Relaxed structures: P63mc InN(0001)A on R-3m RbNdO2(0001)

4 cells of InN(0001)A on 4 of RbNdO2(0001), with [1-210] along [1-210]; the film is strained by +2.6% and +2.6% in the plane and −2.2% along its normal. The learned potential PET-MAD placed the film on the substrate, for up to three pairs of terminations. DFT then relaxed up to 6 Å on each side of the interface, with the rest of the substrate held and the rest of the film rigid, and the same atoms of each slab alone.

The interface (32 In, 32 N, 12 Nd, 24 O and 12 Rb atoms), relaxed in r2SCAN+rVV10:
112
Lattice="-7.2678 0 0 3.6339 -6.2941 0 0 0 57.6" pbc="T T F"
Rb -2.022 -3.265 7.246
Rb -3.839 -0.118 7.246
O -0.117 -4.261 9.04
O -1.933 -1.114 9.04
O -3.584 -4.165 9.234
O -5.401 -1.018 9.234
Nd 1.809 -5.245 10.187
Nd -0.008 -2.098 10.187
Nd -1.836 -5.252 10.448
Nd -3.653 -2.105 10.448
O 1.747 -3.186 11.531
O -0.07 -0.039 11.531
O 0.038 -6.269 11.625
O -1.779 -3.122 11.625
Rb -3.634 -4.196 13.597
Rb 0 -4.196 13.597
Rb -5.451 -1.049 13.597
Rb -1.817 -1.049 13.597
O -1.817 -5.245 15.662
O 1.817 -5.245 15.662
O -3.634 -2.098 15.662
O 0 -2.098 15.662
Nd -1.817 -3.147 16.856
Nd 1.817 -3.147 16.856
Nd -3.634 0 16.856
Nd 0 0 16.856
O -3.634 -4.196 18.05
O 0 -4.196 18.05
O -5.451 -1.049 18.05
O -1.817 -1.049 18.05
Rb -1.817 -5.245 20.116
Rb 1.817 -5.245 20.116
Rb -3.634 -2.098 20.116
Rb 0 -2.098 20.116
O -1.856 -3.165 22.114
O -3.671 -0.022 22.114
O -3.586 -6.264 22.198
O -5.399 -3.115 22.193
Nd 0.009 -4.189 23.273
Nd -1.812 -1.044 23.292
Nd -3.641 -4.197 23.485
Nd -5.457 -1.053 23.485
O 1.754 -5.276 24.435
O -0.06 -2.135 24.435
O -1.725 -5.19 24.568
O -3.548 -2.046 24.576
Rb 0.134 -6.149 26.458
Rb -1.632 -3.098 26.457
N -0.508 -4.478 28.927
In -2.145 -5.422 30.135
In 1.123 -5.414 30.16
In -0.503 -2.597 30.159
N -0.513 -0.284 30.573
In -4.149 -2.383 30.812
N -2.356 -3.418 31.018
N 1.329 -3.416 31.036
N -4.148 -0.313 31.018
In -0.512 -0.283 32.884
In -2.301 -3.448 33.181
In 1.275 -3.447 33.193
In -4.148 -0.25 33.181
N -2.369 -5.551 33.708
N 1.343 -5.553 33.709
N -4.146 -2.381 33.716
N -0.515 -2.336 33.709
In -2.33 -5.528 35.895
In 1.304 -5.528 35.895
In -4.147 -2.381 35.895
In -0.513 -2.381 35.895
N -2.33 -3.431 36.518
N 1.304 -3.431 36.518
N -4.147 -0.284 36.518
N -0.513 -0.284 36.518
In -2.33 -3.431 38.694
In 1.304 -3.431 38.694
In -4.147 -0.284 38.694
In -0.513 -0.284 38.694
N -2.33 -5.529 39.318
N 1.304 -5.529 39.318
N -4.147 -2.382 39.318
N -0.513 -2.382 39.318
In -2.33 -5.528 41.494
In 1.304 -5.528 41.494
In -4.147 -2.381 41.494
In -0.513 -2.381 41.494
N -2.33 -3.431 42.117
N 1.304 -3.431 42.117
N -4.147 -0.284 42.117
N -0.513 -0.284 42.117
In -2.33 -3.431 44.293
In 1.304 -3.431 44.293
In -4.147 -0.284 44.293
In -0.513 -0.284 44.293
N -2.33 -5.529 44.916
N 1.304 -5.529 44.916
N -4.147 -2.382 44.916
N -0.513 -2.382 44.916
In -2.329 -5.531 47.065
In 1.305 -5.503 47.091
In -4.171 -2.397 47.091
In -0.489 -2.396 47.091
N -2.33 -3.455 47.697
N 1.304 -3.432 47.666
N -4.166 -0.274 47.699
N -0.493 -0.273 47.699
In -2.328 -3.187 49.847
In -3.925 -0.416 49.848
In -0.729 -0.413 49.85
In 1.306 -3.435 49.885
N 1.305 -5.497 50.363
N -4.175 -2.406 50.359
N -0.48 -2.406 50.356

The strained slab of P63mc InN(0001)A alone (32 In and 32 N atoms), relaxed in r2SCAN+rVV10:
64
Lattice="-7.2678 0 0 3.6339 -6.2941 0 0 0 34.56" pbc="T T F"
N -4.149 -4.48 6.588
In -2.505 -5.429 7.719
In 1.475 -5.428 7.719
In -4.149 -2.581 7.719
N -4.149 -0.284 8.155
In -0.516 -2.381 8.346
N -2.302 -3.413 8.594
N 1.272 -3.413 8.594
N -0.516 -0.318 8.594
In -4.15 -0.284 10.458
In -2.358 -3.446 10.749
In 1.327 -3.446 10.749
In -0.516 -0.255 10.749
N -2.295 -5.551 11.28
N 1.263 -5.551 11.281
N -0.516 -2.382 11.295
N -4.15 -2.338 11.281
In -2.333 -5.53 13.463
In 1.301 -5.53 13.463
In -4.15 -2.383 13.463
In -0.516 -2.383 13.463
N -2.333 -3.432 14.086
N 1.301 -3.432 14.086
N -4.15 -0.285 14.086
N -0.516 -0.285 14.086
In -2.333 -3.432 16.263
In 1.301 -3.432 16.263
In -4.15 -0.285 16.263
In -0.516 -0.285 16.263
N -2.333 -5.53 16.886
N 1.301 -5.53 16.886
N -4.15 -2.383 16.886
N -0.516 -2.383 16.886
In -2.333 -5.53 19.062
In 1.301 -5.53 19.062
In -4.15 -2.383 19.062
In -0.516 -2.383 19.062
N -2.333 -3.432 19.685
N 1.301 -3.432 19.685
N -4.15 -0.285 19.685
N -0.516 -0.285 19.685
In -2.333 -3.432 21.862
In 1.301 -3.432 21.862
In -4.15 -0.285 21.862
In -0.516 -0.285 21.862
N -2.333 -5.53 22.485
N 1.301 -5.53 22.485
N -4.15 -2.383 22.485
N -0.516 -2.383 22.485
In -2.332 -5.532 24.634
In 1.302 -5.504 24.66
In -4.174 -2.398 24.66
In -0.492 -2.398 24.66
N 1.301 -3.434 25.235
N -2.333 -3.456 25.265
N -4.169 -0.275 25.268
N -0.496 -0.275 25.267
In -2.332 -3.188 27.415
In -3.928 -0.418 27.417
In -0.733 -0.414 27.419
In 1.303 -3.436 27.454
N 1.302 -5.498 27.931
N -4.178 -2.408 27.928
N -0.483 -2.407 27.925

The interface (32 In, 32 N, 12 Nd, 24 O and 12 Rb atoms), relaxed in r2SCAN+rVV10:
112
Lattice="-7.2678 0 0 3.6339 -6.2941 0 0 0 57.6" pbc="T T F"
Rb -2.022 -3.265 6.947
Rb -3.839 -0.118 6.947
O -0.117 -4.261 8.74
O -1.933 -1.114 8.74
O -3.584 -4.165 8.934
O -5.401 -1.018 8.934
Nd 1.809 -5.245 9.887
Nd -0.008 -2.098 9.887
Nd -1.836 -5.252 10.148
Nd -3.653 -2.105 10.148
O 1.747 -3.186 11.232
O -0.07 -0.039 11.232
O 0.038 -6.269 11.326
O -1.779 -3.122 11.326
Rb -3.634 -4.196 13.297
Rb 0 -4.196 13.297
Rb -5.451 -1.049 13.297
Rb -1.817 -1.049 13.297
O -1.817 -5.245 15.363
O 1.817 -5.245 15.363
O -3.634 -2.098 15.363
O 0 -2.098 15.363
Nd -1.817 -3.147 16.556
Nd 1.817 -3.147 16.556
Nd -3.634 0 16.556
Nd 0 0 16.556
O -3.634 -4.196 17.751
O 0 -4.196 17.751
O -5.451 -1.049 17.751
O -1.817 -1.049 17.751
Rb -1.817 -5.245 19.816
Rb 1.817 -5.245 19.816
Rb -3.634 -2.098 19.816
Rb 0 -2.098 19.816
O -1.819 -3.153 21.786
O -5.453 -3.105 21.871
O -7.228 -0.031 21.872
O -3.678 -0.031 21.872
Nd -3.646 -4.209 23.022
Nd 0.007 -4.209 23.021
Nd -1.819 -1.046 23.023
Nd -5.453 -1.057 23.282
O 1.815 -5.252 24.098
O -1.818 -5.171 24.22
O -3.563 -2.147 24.223
O -0.076 -2.149 24.222
Rb -1.823 -3.165 25.954
Rb 1.786 -5.281 26.807
In -1.848 -5.252 28.703
In -3.638 -2.152 28.704
In -0.057 -2.15 28.711
N -3.662 -4.233 28.891
N -0.034 -4.232 28.892
N -1.848 -1.091 28.892
N -5.481 -1.086 28.971
In -3.715 -4.264 31.071
In 0.018 -4.264 31.072
In -1.849 -1.03 31.073
In -5.481 -1.087 31.238
N -1.849 -5.272 31.688
N -3.655 -2.143 31.688
N -0.041 -2.142 31.687
N 1.786 -5.284 31.752
In -1.848 -5.283 33.896
In 1.786 -5.283 33.896
In -3.665 -2.136 33.896
In -0.031 -2.136 33.896
N -3.665 -4.234 34.52
N -0.031 -4.234 34.52
N -5.482 -1.087 34.52
N -1.848 -1.087 34.52
In -3.665 -4.234 36.696
In -0.031 -4.234 36.696
In -5.482 -1.087 36.696
In -1.848 -1.087 36.696
N -1.848 -5.283 37.319
N 1.786 -5.283 37.319
N -3.665 -2.136 37.319
N -0.031 -2.136 37.319
In -1.848 -5.283 39.495
In 1.786 -5.283 39.495
In -3.665 -2.136 39.495
In -0.031 -2.136 39.495
N -3.665 -4.234 40.119
N -0.031 -4.234 40.119
N -5.482 -1.087 40.119
N -1.848 -1.087 40.119
In -3.665 -4.234 42.295
In -0.031 -4.234 42.295
In -5.482 -1.087 42.295
In -1.848 -1.087 42.295
N -1.848 -5.283 42.918
N 1.786 -5.283 42.918
N -3.665 -2.136 42.918
N -0.031 -2.136 42.918
In -1.847 -5.287 45.122
In 1.786 -5.285 45.074
In -3.667 -2.136 45.123
In -0.029 -2.137 45.123
N -3.68 -4.244 45.636
N -0.016 -4.244 45.638
N -5.483 -1.088 45.628
N -1.848 -1.072 45.635
In -3.647 -4.226 47.839
In -0.043 -4.227 47.843
In -1.847 -1.107 47.838
In -5.482 -1.087 47.867
N -1.844 -5.289 48.164
N -3.67 -2.134 48.158
N -0.025 -2.134 48.16
N 1.789 -5.285 48.476
In 1.808 -5.3 50.661

The strained slab of P63mc InN(0001)A alone (32 In and 32 N atoms), relaxed in r2SCAN+rVV10:
64
Lattice="-7.2678 0 0 3.6339 -6.2941 0 0 0 35.84" pbc="T T F"
In -1.849 -5.247 6.901
In -3.633 -2.163 6.9
In -0.07 -2.165 6.901
N -3.64 -4.225 7.178
N -0.057 -4.226 7.178
N -5.485 -1.093 7.167
N -1.851 -1.125 7.178
In -3.709 -4.265 9.339
In 0.008 -4.265 9.339
In -1.85 -1.046 9.34
In -5.484 -1.094 9.459
N -1.85 -5.287 9.962
N 1.784 -5.29 10.015
N -3.665 -2.144 9.962
N -0.035 -2.144 9.962
In -1.85 -5.291 12.16
In 1.784 -5.291 12.16
In -3.667 -2.144 12.16
In -0.033 -2.144 12.16
N -3.667 -4.242 12.783
N -0.033 -4.242 12.783
N -5.484 -1.095 12.783
N -1.85 -1.095 12.783
In -3.667 -4.242 14.959
In -0.033 -4.242 14.959
In -5.484 -1.095 14.959
In -1.85 -1.095 14.959
N -1.85 -5.291 15.582
N 1.784 -5.291 15.582
N -3.667 -2.144 15.582
N -0.033 -2.144 15.582
In -1.85 -5.291 17.759
In 1.784 -5.291 17.759
In -3.667 -2.144 17.759
In -0.033 -2.144 17.759
N -3.667 -4.242 18.382
N -0.033 -4.242 18.382
N -5.484 -1.095 18.382
N -1.85 -1.095 18.382
In -3.667 -4.242 20.558
In -0.033 -4.242 20.558
In -5.484 -1.095 20.558
In -1.85 -1.095 20.558
N -1.85 -5.291 21.181
N 1.784 -5.291 21.181
N -3.667 -2.144 21.181
N -0.033 -2.144 21.181
In 1.784 -5.293 23.338
In -1.849 -5.295 23.386
In -3.669 -2.144 23.386
In -0.031 -2.145 23.386
N -3.682 -4.251 23.899
N -0.018 -4.252 23.901
N -5.485 -1.096 23.891
N -1.85 -1.079 23.898
In -3.649 -4.234 26.102
In -0.045 -4.235 26.106
In -5.484 -1.095 26.13
In -1.849 -1.115 26.101
N -1.846 -5.297 26.427
N -3.672 -2.142 26.422
N -0.027 -2.142 26.423
N 1.787 -5.293 26.74
In 1.806 -5.308 28.924
